Relaxed point defects in C18B23N23 (Cm)

Each is one defect in a periodic cell, named by the atoms that it adds and removes. Nearby atoms may have rearranged, and its site needn't be the most stable one. Unless it was free, the lattice is the bulk crystal's, which may come from another functional.

One interstitial N atom (B69C54N70, charge -3), loosely relaxed in r2SCAN+rVV10:
193
Lattice="3.8551 0 7.9082 -8.8173 0 4.0219 1.9276 -19.9215 3.9541" pbc="T T T"
C -0.682 -2.449 1.201
C -0.678 -0.003 1.213
C -0.924 -3.673 1.867
C -0.966 -1.228 1.863
B -0.821 -6.16 2.011
C -1.498 -3.681 3.201
C -1.526 -1.223 3.185
N -1.404 -6.12 3.34
N -5.199 -3.768 3.33
N -5.127 -1.256 3.348
N -1.242 -11.136 3.427
N -1.274 -8.629 3.411
C -1.808 -2.456 3.846
C 1.869 -17.469 3.872
C -1.742 -4.896 3.904
C -1.786 -0.001 3.854
B -5.412 -2.524 4.005
B 1.826 -2.516 3.998
B -5.344 -0.006 4.025
B 1.843 -0.001 3.992
B -1.531 -12.39 4.079
B -1.529 -9.875 4.092
B -1.628 -7.381 4.055
B -5.324 -5.033 4.052
C 1.318 -17.475 5.196
C 1.411 -15.043 5.234
C -2.329 -4.865 5.189
C -2.379 -2.434 5.158
N 1.265 -2.508 5.326
N -2.219 -17.415 5.364
N -2.134 -14.906 5.391
N 1.479 -12.504 5.374
N -2.088 -12.398 5.405
N 1.593 -10.011 5.439
N -2.083 -9.887 5.419
N -2.193 -7.4 5.363
N -5.801 -5.006 5.419
N 1.386 -5.011 5.382
N -5.918 -2.502 5.357
N -5.641 -10.013 5.454
N -5.59 -7.509 5.504
N 1.617 -7.502 5.492
C 1.004 -18.708 5.839
C -2.654 -3.654 5.815
C -2.652 -1.215 5.829
C 1.092 -16.257 5.87
B -2.54 -18.675 6.008
B -2.449 -16.162 6.039
B 1.166 -13.753 5.99
B -2.595 -6.153 5.956
B -6.137 -3.764 6.046
B 1 -3.776 5.999
B -6.178 -1.256 6.017
B 0.985 -1.26 5.975
B -2.384 -13.65 6.058
B -5.938 -11.247 6.096
B 1.257 -11.245 6.06
B -2.35 -11.137 6.073
B 1.292 -8.738 6.097
B -2.397 -8.629 6.097
B 1.144 -6.276 6.058
B -5.84 -8.754 6.176
B -5.922 -6.251 6.157
C -3.238 -3.659 7.133
C 0.451 -18.697 7.161
C 0.535 -16.238 7.21
N -3.216 -6.095 7.24
C -3.21 -1.212 7.152
N -3.098 -18.667 7.334
C -6.631 -16.24 7.255
N 0.608 -13.789 7.326
N 0.407 -6.275 7.303
N 0.346 -3.772 7.285
N -6.73 -1.251 7.349
N 0.406 -1.256 7.292
N -3.005 -16.157 7.365
N -6.568 -13.79 7.367
N -2.938 -13.646 7.386
N -6.49 -11.28 7.422
N 0.683 -11.281 7.38
N -2.902 -11.137 7.397
N 0.652 -8.774 7.389
N -2.908 -8.608 7.422
N -6.691 -3.757 7.374
N -6.299 -8.78 7.519
N -6.375 -6.241 7.504
C 0.215 -17.467 7.847
C -3.505 -4.878 7.804
C 3.722 -2.476 7.781
C -3.508 -2.444 7.802
C 3.731 -0.008 7.786
C 0.304 -15.025 7.91
B -0.021 -5.039 7.935
B 0.075 -2.523 7.935
B -3.321 -17.413 8.01
B 3.848 -17.41 7.967
C -6.866 -15.025 7.955
B -3.233 -14.902 8.039
B 0.373 -12.522 8.025
B -3.186 -9.858 8.05
B 0.247 -7.521 8.025
B 0.172 -0.007 7.962
B -6.799 -12.519 8.066
B -3.188 -12.383 8.053
B -6.664 -9.999 8.125
B 0.404 -10.013 8.051
B -6.821 -5.024 8.089
B -3.308 -7.325 8.204
B -6.182 -7.49 8.37
N -4.708 -7.472 8.997
C -0.42 -19.917 9.137
C -4.039 -4.876 9.118
C 3.268 -4.881 9.146
C -4.041 -2.444 9.13
C -0.339 -17.473 9.171
C -0.24 -15.044 9.212
N -0.768 -5.045 9.156
N -0.516 -2.522 9.245
C -4 0.001 9.161
N -3.964 -19.916 9.311
N 3.213 -19.919 9.273
N -3.876 -17.407 9.338
N 3.294 -17.41 9.296
N 3.38 -14.901 9.323
N 3.432 -12.393 9.34
N 3.464 -9.887 9.345
N -0.305 -7.538 9.323
N 3.381 -7.402 9.311
N -0.39 -0.006 9.286
N -3.785 -14.897 9.369
N -0.176 -12.509 9.35
N -3.732 -12.385 9.385
N -0.123 -10.023 9.388
N -3.771 -9.872 9.363
N -2.678 -6.956 9.553
C -0.659 -18.7 9.814
C -0.563 -16.255 9.847
B -1.232 -6.41 9.823
B -4.048 -6.277 9.839
C -4.289 -3.683 9.783
C -4.292 -1.227 9.808
B 2.979 -18.668 9.944
B -4.208 -8.573 9.915
B -0.878 -3.81 9.865
B -0.721 -1.273 9.925
B -4.19 -18.665 9.985
B -4.101 -16.153 10.014
B 3.065 -16.158 9.971
B -0.49 -13.756 9.966
B -4.029 -13.638 10.036
B 3.133 -13.646 9.99
B -0.421 -11.254 10.033
B -4.004 -11.11 10.038
B 3.177 -11.132 10.006
B -0.463 -8.751 10.024
B 3.15 -8.641 9.998
C -1.209 -18.69 11.136
C -4.795 -3.692 11.149
C -4.835 -1.229 11.138
C -1.121 -16.235 11.186
N -4.742 -18.662 11.315
N 2.422 -18.667 11.271
N -4.655 -16.154 11.343
N 2.509 -16.158 11.298
N -1.054 -13.788 11.301
N 2.578 -13.648 11.319
N -4.596 -8.614 11.337
N -1.144 -6.265 11.347
N -4.632 -6.13 11.297
N -4.583 -13.643 11.366
N -0.985 -11.278 11.355
N -4.55 -11.133 11.374
N -0.977 -8.766 11.377
C -1.522 -19.914 11.781
C -1.442 -17.462 11.825
B 2.193 -17.415 11.945
C -1.356 -15.022 11.888
C -4.981 -4.926 11.857
B -4.883 -14.9 12.017
B 2.278 -14.905 11.972
B -1.295 -12.519 11.997
B -4.833 -12.381 12.03
B -1.245 -10.001 12.028
B -4.814 -9.859 12.019
B -1.284 -7.494 12.042
B -4.888 -7.368 11.999
C -1.993 -17.473 13.15
C -1.899 -15.043 13.188
N -1.849 -12.506 13.319
C -2.309 -18.705 13.793
C -2.219 -16.256 13.825
B -2.154 -13.753 13.94
C -2.857 -18.7 15.115

One interstitial N atom (B69C54N70, charge -2, atomic moments summing to 0.7 μB), loosely relaxed in r2SCAN+rVV10:
193
Lattice="3.8551 0 7.9082 -8.8173 0 4.0219 1.9276 -19.9215 3.9541" pbc="T T T"
C -0.674 -2.454 1.202
C -0.681 -0.005 1.209
C -0.915 -3.678 1.864
C -0.966 -1.229 1.859
B -0.825 -6.165 2.008
C -1.494 -3.684 3.196
C -1.529 -1.225 3.178
N -1.403 -6.126 3.338
N -5.168 -3.764 3.34
N -5.126 -1.252 3.349
N -1.23 -11.139 3.443
N -1.269 -8.632 3.417
C -1.809 -2.459 3.839
C -1.791 -0.002 3.847
C 1.866 -17.468 3.868
C -1.742 -4.896 3.898
B -5.402 -2.516 4.008
B 1.823 -2.51 3.995
B -5.355 -0.002 4.025
B 1.827 0.001 3.988
B -1.518 -12.394 4.096
B -1.518 -9.879 4.105
B -1.621 -7.384 4.058
B -5.302 -5.024 4.061
C -2.384 -2.436 5.15
C 1.315 -17.478 5.192
C 1.416 -15.046 5.236
C -2.339 -4.869 5.177
N 1.267 -2.505 5.323
N -2.23 -17.413 5.366
N -2.131 -14.905 5.402
N 1.486 -12.503 5.375
N -2.073 -12.397 5.423
N -5.651 -10.01 5.447
N 1.589 -10.007 5.432
N -2.065 -9.885 5.438
N -2.182 -7.401 5.371
N -5.791 -5.003 5.419
N 1.408 -5.008 5.385
N -5.921 -2.502 5.354
N -5.588 -7.507 5.499
N 1.63 -7.5 5.49
C 0.999 -18.709 5.835
C -2.664 -3.656 5.8
C -2.657 -1.215 5.821
C 1.094 -16.259 5.868
B -2.604 -6.154 5.944
B -2.552 -18.67 6.008
B -2.454 -16.161 6.045
B 1.174 -13.754 5.991
B -6.133 -3.759 6.046
B 1.021 -3.768 5.999
B -6.19 -1.254 6.013
B 0.982 -1.256 5.973
B -2.376 -13.652 6.071
B -5.943 -11.249 6.093
B 1.256 -11.245 6.057
B -2.336 -11.138 6.089
B 1.285 -8.737 6.09
B -2.369 -8.627 6.112
B 1.163 -6.27 6.057
B -5.844 -8.753 6.168
B -5.912 -6.248 6.155
C -3.253 -3.656 7.119
C -3.214 -1.212 7.145
C 0.445 -18.699 7.156
C 0.538 -16.24 7.208
N -3.242 -6.093 7.218
N -3.11 -18.665 7.334
C -6.631 -16.24 7.253
N 0.619 -13.792 7.329
N 0.438 -6.271 7.308
N 0.388 -3.764 7.293
N 0.41 -1.252 7.293
N -6.742 -1.249 7.343
N -3.009 -16.158 7.371
N -6.564 -13.79 7.367
N -2.933 -13.648 7.397
N -6.493 -11.277 7.419
N 0.685 -11.28 7.378
N -2.905 -11.136 7.41
N 0.644 -8.772 7.382
N -6.686 -3.755 7.373
N -6.292 -8.774 7.518
N -2.877 -8.606 7.453
N -6.354 -6.237 7.508
C 0.213 -17.468 7.843
C -3.52 -4.871 7.79
C 3.736 -2.476 7.786
C -3.512 -2.443 7.798
C 3.729 -0.009 7.783
C 0.313 -15.027 7.913
B 0.043 -5.025 7.942
B 0.102 -2.515 7.943
B -3.332 -17.413 8.013
B 3.836 -17.413 7.97
C -6.862 -15.025 7.956
B -3.233 -14.906 8.049
B 0.382 -12.525 8.026
B 0.399 -10.015 8.045
B 0.256 -7.519 8.018
B 3.88 -7.381 7.958
B 0.165 -0.002 7.962
B -6.796 -12.52 8.066
B -3.19 -12.39 8.062
B -6.67 -9.999 8.118
B -3.212 -9.864 8.051
B -6.806 -5.016 8.091
B -3.305 -7.317 8.167
B -6.2 -7.486 8.354
N -4.656 -7.486 9.028
C -0.426 -19.917 9.132
C -4.036 -4.87 9.106
C 3.279 -4.888 9.142
C -4.035 -2.445 9.13
C -0.34 -17.474 9.167
C -0.23 -15.046 9.214
N -0.665 -5.022 9.184
C -4.004 0 9.158
N -3.979 -19.916 9.308
N 3.198 -19.918 9.269
N -3.886 -17.41 9.341
N 3.281 -17.411 9.298
N 3.381 -14.906 9.334
N -3.878 -9.898 9.336
N 3.451 -9.898 9.349
N -0.306 -7.537 9.319
N 3.357 -7.412 9.298
N -0.48 -2.512 9.258
N -0.397 0 9.286
N -3.782 -14.904 9.379
N -0.166 -12.509 9.352
N -3.736 -12.398 9.394
N 3.436 -12.4 9.355
N -0.134 -10.022 9.381
N -2.61 -6.723 9.463
C -0.664 -18.7 9.81
C -0.559 -16.257 9.847
B -1.116 -6.345 9.834
C -4.274 -3.68 9.791
C -4.29 -1.225 9.809
B 2.963 -18.668 9.943
B -4.414 -8.675 9.886
B -4.059 -6.269 9.862
B -0.821 -3.787 9.887
B -0.712 -1.262 9.931
B -4.205 -18.667 9.985
B -4.106 -16.16 10.021
B 3.058 -16.161 9.978
B -0.479 -13.758 9.97
B -4.027 -13.653 10.048
B 3.139 -13.655 10.006
B -0.423 -11.257 10.03
B -4.049 -11.142 10.036
B 3.179 -11.144 10.02
B -0.473 -8.755 10.016
B 3.137 -8.65 9.997
C -1.214 -18.693 11.132
C -4.829 -1.232 11.139
C -1.118 -16.236 11.185
C -4.769 -3.695 11.159
N -4.757 -18.663 11.314
N 2.407 -18.665 11.27
N -4.66 -16.158 11.349
N 2.504 -16.159 11.305
N -1.045 -13.79 11.302
N 2.587 -13.65 11.335
N -0.994 -11.277 11.35
N -4.707 -8.641 11.301
N -4.629 -6.144 11.294
N -4.581 -13.653 11.377
N -4.585 -11.147 11.372
N -1.017 -8.764 11.358
N -1.115 -6.261 11.353
C -1.526 -19.916 11.777
C -1.443 -17.463 11.822
B 2.182 -17.414 11.947
C -1.349 -15.023 11.89
C -4.966 -4.926 11.86
B -4.883 -14.909 12.028
B 2.28 -14.908 11.983
B -1.293 -12.523 11.997
B -4.841 -12.398 12.042
B -1.265 -10.005 12.018
B -4.866 -9.886 12.019
B -1.281 -7.494 12.04
C -1.996 -17.476 13.145
C -1.894 -15.046 13.19
N -1.848 -12.505 13.319
C -2.314 -18.705 13.79
C -2.218 -16.259 13.823
B -2.149 -13.755 13.94
C -2.862 -18.702 15.112

B in place of one N atom (B70C54N68, charge +2), loosely relaxed in r2SCAN+rVV10:
192
Lattice="3.8551 0 7.9082 -8.8173 0 4.0219 1.9276 -19.9215 3.9541" pbc="T T T"
C -0.498 -2.448 1.27
C -0.193 0 1.369
C -0.804 -3.673 1.913
B -0.829 -6.179 2.009
C -0.681 -1.24 1.968
C -1.357 -3.686 3.245
C -1.306 -1.235 3.248
N -1.382 -6.141 3.347
N -1.385 -11.162 3.385
N -1.378 -8.654 3.372
N -5.017 -3.751 3.417
N -5.229 -1.248 3.356
C -1.642 -4.912 3.938
C -1.64 -2.465 3.902
B -5.705 0 3.858
C -1.598 0 3.909
B 1.919 -12.514 4.008
B 1.929 -10.014 4.02
B -1.654 -9.912 4.041
B 1.941 -7.513 4.039
B -1.654 -7.411 4.033
B -5.428 -2.52 4.035
C -8.567 0 3.983
B 1.859 0 4.011
B -1.654 -12.415 4.054
B -5.235 -5.009 4.09
B 1.967 -5.013 4.066
B 1.944 -2.514 4.062
B -7.107 0 5.089
C 1.429 -17.474 5.224
C 1.388 -15.034 5.208
C -2.191 -4.89 5.231
C -2.223 -2.45 5.213
C -2.212 0 5.201
N 1.37 -12.499 5.33
N 1.372 -10.005 5.344
N -2.231 -17.426 5.403
N -2.197 -14.922 5.401
N -2.209 -12.419 5.38
N -5.782 -10.009 5.392
N -2.207 -9.918 5.367
N -5.77 -7.513 5.41
N 1.379 -7.506 5.362
N -2.203 -7.423 5.355
N -5.758 -5.021 5.428
N 1.421 -5.006 5.395
N -5.998 -2.545 5.356
N 1.44 -2.503 5.408
N 1.43 0 5.388
C 1.246 -18.681 5.922
C 1.122 -16.249 5.866
C -2.49 -3.675 5.871
B -6.57 -1.372 5.934
C -2.517 -1.227 5.863
B -2.587 -18.671 6.033
B 1.097 -13.743 5.961
B -6.058 -11.25 6.047
B -2.48 -11.168 6.035
B 1.099 -11.246 6.001
B 1.099 -8.755 6.014
B -2.475 -8.674 6.024
B 1.12 -6.255 6.037
B -2.482 -6.178 5.984
B -2.505 -16.171 6.055
B -2.477 -13.669 6.05
B -6.052 -8.76 6.064
B -6.032 -6.267 6.086
B -6.092 -3.784 6.08
B 1.152 -3.753 6.062
B 1.161 -1.25 6.063
C 0.621 -18.687 7.202
C -6.625 -16.237 7.224
C 0.569 -16.235 7.198
C -3.06 -3.686 7.197
C -3.097 -1.232 7.17
N -3.301 -18.673 7.31
N -6.631 -13.784 7.341
N 0.543 -13.781 7.3
N 0.547 -11.268 7.325
N 0.543 -8.759 7.339
N -3.026 -8.651 7.35
N -3.045 -6.14 7.319
N -3.091 -16.171 7.371
N -3.027 -13.664 7.378
N -6.615 -11.272 7.371
N -3.028 -11.159 7.363
N -6.61 -8.765 7.388
N -6.588 -6.263 7.412
N 0.56 -6.253 7.361
N -6.598 -3.766 7.423
N 0.583 -3.748 7.384
N -6.726 -1.268 7.366
N 0.598 -1.247 7.392
C -3.37 -2.464 7.843
C -3.384 0 7.829
C -6.865 -17.455 7.897
C 0.287 -17.456 7.856
C -6.894 -15.009 7.929
C 0.284 -15.009 7.891
C -3.32 -4.91 7.899
B -3.501 -17.401 7.989
B 3.871 -17.408 8.016
B -3.309 -14.912 8.044
B 3.894 -14.909 8.019
B 0.271 -12.511 7.986
B -3.296 -12.41 8.034
B 3.868 -12.408 7.992
B 0.272 -10.01 7.995
B -3.299 -9.908 8.02
B 3.858 -9.907 7.974
B 0.275 -7.506 8.009
B -3.309 -7.408 8.008
B 3.849 -7.408 7.963
B 0.295 -5 8.032
B 0.3 -2.498 8.045
B 0.29 0 8.043
C -0.296 -17.472 9.166
C -0.266 -15.032 9.184
C -3.862 -4.887 9.198
C 3.318 -4.888 9.163
C -3.925 -2.453 9.162
C -3.93 0 9.155
N -4.071 -17.377 9.31
N 3.348 -14.916 9.348
N -0.278 -12.498 9.308
N 3.306 -12.416 9.316
N -0.28 -10.004 9.321
N -3.854 -9.913 9.346
N 3.301 -9.916 9.299
N -0.28 -7.503 9.335
N -3.86 -7.42 9.331
N 3.3 -7.422 9.285
N -0.345 0 9.346
N 3.367 -17.419 9.362
N -3.833 -14.901 9.381
N -3.844 -12.408 9.363
N -0.267 -4.999 9.356
N -0.302 -2.495 9.358
C -0.59 -18.694 9.817
C -0.564 -16.247 9.825
C -4.161 -3.673 9.836
C -4.195 -1.232 9.823
B -4.643 -18.55 9.888
B -0.557 -13.744 9.937
B 3.088 -18.671 10.017
B 3.079 -16.169 10.015
B -4.166 -16.138 10.033
B -4.106 -13.654 10.039
B 3.047 -13.667 9.991
B -4.125 -11.161 10.017
B -0.549 -11.247 9.977
B 3.027 -11.167 9.968
B -0.552 -8.754 9.989
B -4.129 -8.672 10.002
B 3.029 -8.675 9.956
B -0.548 -6.253 10.005
B -4.141 -6.176 9.957
B -0.576 -3.75 10.01
B -0.659 -1.25 9.987
C -1.17 -18.69 11.124
C -1.134 -16.235 11.15
C -4.696 -3.684 11.178
C -4.649 -1.249 11.17
N -4.799 -18.654 11.32
N 2.525 -18.674 11.346
N 2.51 -16.173 11.337
N -1.12 -13.782 11.272
N 2.485 -13.669 11.314
N -1.101 -11.27 11.303
N -4.683 -11.157 11.342
N -1.1 -8.762 11.318
N -4.685 -8.65 11.326
N -1.097 -6.258 11.333
N -4.701 -6.137 11.296
N -4.672 -16.156 11.376
N -4.662 -13.658 11.365
C -1.444 -17.457 11.796
C -1.395 -15.011 11.853
C -4.964 -4.912 11.884
C -4.937 -2.466 11.851
B 2.227 -17.423 11.998
B 2.221 -14.922 11.985
B -1.384 -12.513 11.96
B -1.373 -10.013 11.974
B -1.367 -7.512 11.989
C -1.999 -17.468 13.115
C -1.937 -15.034 13.152
N -1.935 -12.501 13.284
C -2.268 -18.689 13.777
C -2.235 -16.248 13.789
B -2.216 -13.746 13.909
C -2.721 -18.672 15.124

B in place of one N atom (B70C54N68, charge -2), loosely relaxed in r2SCAN+rVV10:
192
Lattice="3.8551 0 7.9082 -8.8173 0 4.0219 1.9276 -19.9215 3.9541" pbc="T T T"
C -0.596 -2.444 1.292
C -0.877 -1.222 1.942
B -0.855 -6.181 2.047
C -0.816 -3.667 1.983
C -1.281 -3.675 3.325
C -1.419 -1.228 3.266
N -1.402 -11.163 3.369
N -1.445 -8.662 3.355
N -1.362 -6.164 3.378
N -4.864 -3.748 3.43
N -4.902 -1.242 3.423
B 1.546 -4.987 3.784
C 1.882 -17.469 3.897
C 1.906 -15.025 3.923
B 1.784 -7.494 3.949
C -1.702 -0.006 3.927
B 1.919 -12.526 4
B -1.652 -12.416 4.039
B 1.915 -10.011 3.995
B -1.685 -9.909 4.028
B -1.662 -7.395 4.038
C -1.633 -2.468 3.954
B 1.845 -2.499 3.987
B -5.146 -4.995 4.087
B -5.151 -2.496 4.089
C -1.206 -4.914 4.162
B 0.339 -4.969 4.915
C 1.316 -19.918 5.227
C 1.33 -17.475 5.222
C 1.364 -15.041 5.224
N 1.375 -12.504 5.326
N 1.38 -10.016 5.329
N 1.189 -7.531 5.263
C -2.102 -4.882 5.344
C -2.186 -2.452 5.29
N 1.279 -2.464 5.312
C -2.244 -0.006 5.257
N -2.186 -17.411 5.375
N -2.178 -14.913 5.377
N -2.203 -12.415 5.368
N -5.779 -10.006 5.378
N -2.215 -9.918 5.366
N -5.751 -7.508 5.385
N -2.188 -7.428 5.384
N -5.735 -5.001 5.395
N -5.719 -2.493 5.408
B 0.634 -6.3 5.841
C 1.046 -18.702 5.886
C 1.072 -16.256 5.88
C -2.466 -3.696 5.95
B 0.701 -3.676 5.87
C -2.499 -1.244 5.926
B -2.453 -18.665 6.04
B -2.456 -16.168 6.039
B 1.088 -13.76 5.961
B -2.463 -13.67 6.034
B -6.064 -11.252 6.032
B 1.112 -11.258 5.993
B -2.478 -11.166 6.028
B 1.058 -8.761 5.973
B -6.061 -8.749 6.038
B -2.478 -8.664 6.031
B -6.06 -6.247 6.034
B -2.461 -6.167 6.035
B 1.114 -1.23 6.01
B -6.031 -3.744 6.054
B -6.029 -1.247 6.063
C 0.496 -18.698 7.212
C 0.517 -16.237 7.214
C -6.647 -16.237 7.258
N -6.639 -13.786 7.34
N 0.529 -13.788 7.298
N 0.559 -11.277 7.32
N -6.656 -8.758 7.348
N 0.542 -8.772 7.32
N -6.75 -6.256 7.287
N 0.44 -6.271 7.286
N -3.08 -6.139 7.344
N -6.702 -3.745 7.315
C -3.074 -3.698 7.267
N 0.475 -3.725 7.306
C -3.073 -1.236 7.253
N 0.583 -1.232 7.35
N -3.012 -18.663 7.364
N -3.012 -16.163 7.363
N -3.012 -13.662 7.362
N -6.619 -11.272 7.358
N -3.027 -11.16 7.358
N -3.044 -8.652 7.357
N -6.614 -1.247 7.377
C 0.23 -17.47 7.876
C 0.253 -15.027 7.902
C 3.817 -4.906 7.92
C -3.359 -2.471 7.921
C 3.798 -2.463 7.872
C -3.354 -0.015 7.903
C 3.795 -0.004 7.855
B -3.269 -19.916 8.032
B 3.875 -19.917 7.978
B -3.286 -17.417 8.025
B 3.883 -17.417 7.981
B -3.277 -14.919 8.028
B 3.889 -14.92 7.983
B 0.269 -12.528 7.98
B -3.294 -12.415 8.02
B 3.856 -12.416 7.969
B 0.291 -10.017 7.985
B -3.311 -9.906 8.016
B 3.816 -9.91 7.957
B 0.277 -7.505 7.983
B -3.347 -7.399 8.017
B 3.78 -7.402 7.956
B 0.225 -4.992 7.95
C -3.356 -4.906 7.955
B 0.31 -2.488 8.01
C -0.32 -17.48 9.201
C -0.291 -15.043 9.202
C -3.906 -4.886 9.248
C 3.324 -4.888 9.224
C -3.921 -2.453 9.241
C -3.916 -0.007 9.231
N 3.339 -19.9 9.31
N 3.332 -17.408 9.308
N 3.335 -14.912 9.309
N -0.284 -12.502 9.303
N -3.854 -12.415 9.345
N 3.298 -12.416 9.294
N -0.253 -10.01 9.318
N -3.875 -9.918 9.339
N 3.251 -9.922 9.278
N -0.225 -7.509 9.334
N -3.911 -7.426 9.335
N 3.211 -7.432 9.266
N -0.223 -5 9.325
N -3.831 -19.915 9.354
N -3.841 -17.414 9.351
N -3.83 -14.913 9.354
N -0.205 -2.49 9.353
C -0.597 -18.711 9.868
C -0.581 -16.259 9.858
B -0.57 -13.76 9.936
B 3.003 -11.169 9.949
B 2.957 -8.673 9.936
C -4.192 -3.677 9.906
C -4.196 -1.229 9.896
B -4.111 -18.668 10.014
B 3.064 -18.659 9.973
B -4.107 -16.169 10.016
B 3.059 -16.166 9.971
B -4.117 -13.671 10.01
B 3.043 -13.67 9.963
B -0.54 -11.255 9.971
B -4.141 -11.168 10.002
B -0.506 -8.753 9.986
B -4.172 -8.671 9.995
B -4.197 -6.172 9.981
B -0.481 -6.244 9.995
B -0.468 -3.745 10.005
B -0.491 -1.242 10.006
C -1.149 -18.7 11.193
C -1.136 -16.238 11.191
C -4.738 -3.688 11.239
C -4.75 -1.228 11.22
N -4.666 -18.664 11.339
N 2.506 -18.658 11.298
N -4.66 -16.163 11.341
N 2.501 -16.161 11.296
N -1.13 -13.787 11.272
N -4.67 -13.662 11.337
N 2.492 -13.662 11.291
N -1.098 -11.273 11.297
N -4.704 -11.161 11.324
N -1.065 -8.764 11.312
N -4.74 -8.656 11.314
N -1.026 -6.254 11.327
N -4.746 -6.143 11.314
C -1.42 -17.475 11.851
C -1.404 -15.028 11.878
B 2.24 -19.911 11.964
B 2.227 -17.414 11.958
B 2.231 -14.919 11.959
B -1.391 -12.527 11.954
B -1.358 -10.012 11.964
B -1.32 -7.501 11.977
C -1.975 -17.478 13.178
C -1.947 -15.039 13.177
N 1.686 -19.91 13.291
N -1.945 -12.499 13.275
C -2.26 -18.708 13.842
C -2.235 -16.259 13.833
B -2.227 -13.759 13.91
C -2.814 -18.697 15.164
